Relaxed crystal structures

Sc4GeS2 (Cmcm), relaxed in r2SCAN:
{"group": "Cmcm", "cell": {"a": 3.733, "b": 11.962, "c": 12.177}, "sites": [["Sc", "4a", 0, 0, 0], ["Sc", "4c", 0, 0.4458, 0.25], ["Sc", "8f", 0, 0.2715, 0.6231], ["Ge", "4c", 0, 0.1085, 0.25], ["S", "8f", 0, 0.3647, 0.0605]]}

Sc6S5 (C2/m), relaxed in r2SCAN:
{"group": "C2/m", "cell": {"a": 6.312, "b": 10.92, "c": 6.319, "beta": 109.5}, "sites": [["Sc", "4i", 0.2441, 0, 0.7555], ["Sc", "8j", 0.2467, 0.1697, 0.2488], ["S", "2a", 0, 0, 0], ["S", "4g", 0, 0.3334, 0], ["S", "4h", 0, 0.1663, 0.5]]}

Sc5S6 (C2/m), relaxed in r2SCAN:
{"group": "C2/m", "cell": {"a": 6.364, "b": 11.001, "c": 6.349, "beta": 109.54}, "sites": [["Sc", "2a", 0, 0, 0], ["Sc", "4g", 0, 0.3371, 0], ["Sc", "4h", 0, 0.1655, 0.5], ["S", "4i", 0.2494, 0, 0.7471], ["S", "8j", 0.2488, 0.1674, 0.2485]]}

Sc5S6 (C2/m), relaxed in PBEsol:
{"group": "C2/m", "cell": {"a": 6.277, "b": 10.856, "c": 6.267, "beta": 109.53}, "sites": [["Sc", "2a", 0, 0, 0], ["Sc", "4g", 0, 0.3356, 0], ["Sc", "4h", 0, 0.1655, 0.5], ["S", "4i", 0.2523, 0, 0.7455], ["S", "8j", 0.2516, 0.1656, 0.251]]}

LaSc2S4 (Cmcm), relaxed in r2SCAN:
{"group": "Cmcm", "cell": {"a": 3.813, "b": 12.258, "c": 12.746}, "sites": [["La", "4c", 0, 0.1183, 0.25], ["Sc", "8f", 0, 0.3709, 0.0623], ["S", "4a", 0, 0, 0], ["S", "4c", 0, 0.4435, 0.25], ["S", "8f", 0, 0.2684, 0.6141]]}

LaSc2S4 (Pnma), relaxed in r2SCAN:
{"group": "Pnma", "cell": {"a": 11.532, "b": 3.765, "c": 13.676}, "sites": [["La", "4c", 0.7626, 0.25, 0.6692], ["Sc", "4c", 0.4165, 0.25, 0.0963], ["Sc", "4c", 0.4407, 0.25, 0.609], ["S", "4c", 0.2031, 0.25, 0.1646], ["S", "4c", 0.1257, 0.25, 0.4702], ["S", "4c", 0.5283, 0.25, 0.784], ["S", "4c", 0.4077, 0.25, 0.424]]}

Sc4GeS2 (Pnma), relaxed in r2SCAN:
{"group": "Pnma", "cell": {"a": 10.495, "b": 3.745, "c": 13.516}, "sites": [["Ge", "4c", 0.7381, 0.25, 0.6561], ["S", "4c", 0.4266, 0.25, 0.0972], ["S", "4c", 0.3863, 0.25, 0.5907], ["Sc", "4c", 0.228, 0.25, 0.1989], ["Sc", "4c", 0.1518, 0.25, 0.4797], ["Sc", "4c", 0.5002, 0.25, 0.784], ["Sc", "4c", 0.4383, 0.25, 0.404]]}

Sc4SnS2 (Pnma), no spin, relaxed in r2SCAN:
{"group": "Pnma", "cell": {"a": 10.781, "b": 3.707, "c": 14.168}, "sites": [["Sn", "4c", 0.7388, 0.25, 0.6588], ["S", "4c", 0.4321, 0.25, 0.0979], ["S", "4c", 0.3777, 0.25, 0.5791], ["Sc", "4c", 0.2268, 0.25, 0.1828], ["Sc", "4c", 0.1481, 0.25, 0.4866], ["Sc", "4c", 0.5025, 0.25, 0.7825], ["Sc", "4c", 0.4511, 0.25, 0.4064]]}
